Relaxed crystal structures

Zn2HfO4 (C2/m), relaxed in HSE06:
{"group": "C2/m", "cell": {"a": 11.186, "b": 3.257, "c": 5.184, "beta": 106.83}, "sites": [["Zn", "4i", 0.3371, 0, 0.4168], ["Hf", "2a", 0, 0, 0], ["O", "4i", 0.1477, 0, 0.3576], ["O", "4i", 0.4215, 0, 0.1479]]}

Li2HfO3 (Cmmm), relaxed in HSE06:
{"group": "Cmmm", "cell": {"a": 4.167, "b": 9.517, "c": 3.199}, "sites": [["Li", "4i", 0, 0.1576, 0], ["Hf", "2c", 0.5, 0, 0.5], ["O", "2d", 0, 0, 0.5], ["O", "4i", 0, 0.3589, 0]]}

HfZrO4 (P21/c), relaxed in HSE06:
{"group": "P2_1/c", "cell": {"a": 5.827, "b": 4.848, "c": 5.827, "beta": 112.54}, "sites": [["Hf", "2a", 0, 0, 0], ["Zr", "2d", 0.5, 0, 0.5], ["O", "4e", 0.1519, 0.195, 0.3459], ["O", "4e", 0.3462, 0.693, 0.6517]]}

HfZrO4 (P21212), relaxed in HSE06:
{"group": "P2_12_12", "cell": {"a": 4.935, "b": 5.229, "c": 5.735}, "sites": [["Hf", "2a", 0, 0, 0.0705], ["Zr", "2b", 0, 0.5, 0.4308], ["O", "4c", 0.2258, 0.3261, 0.1432], ["O", "4c", 0.2231, 0.8274, 0.3557]]}
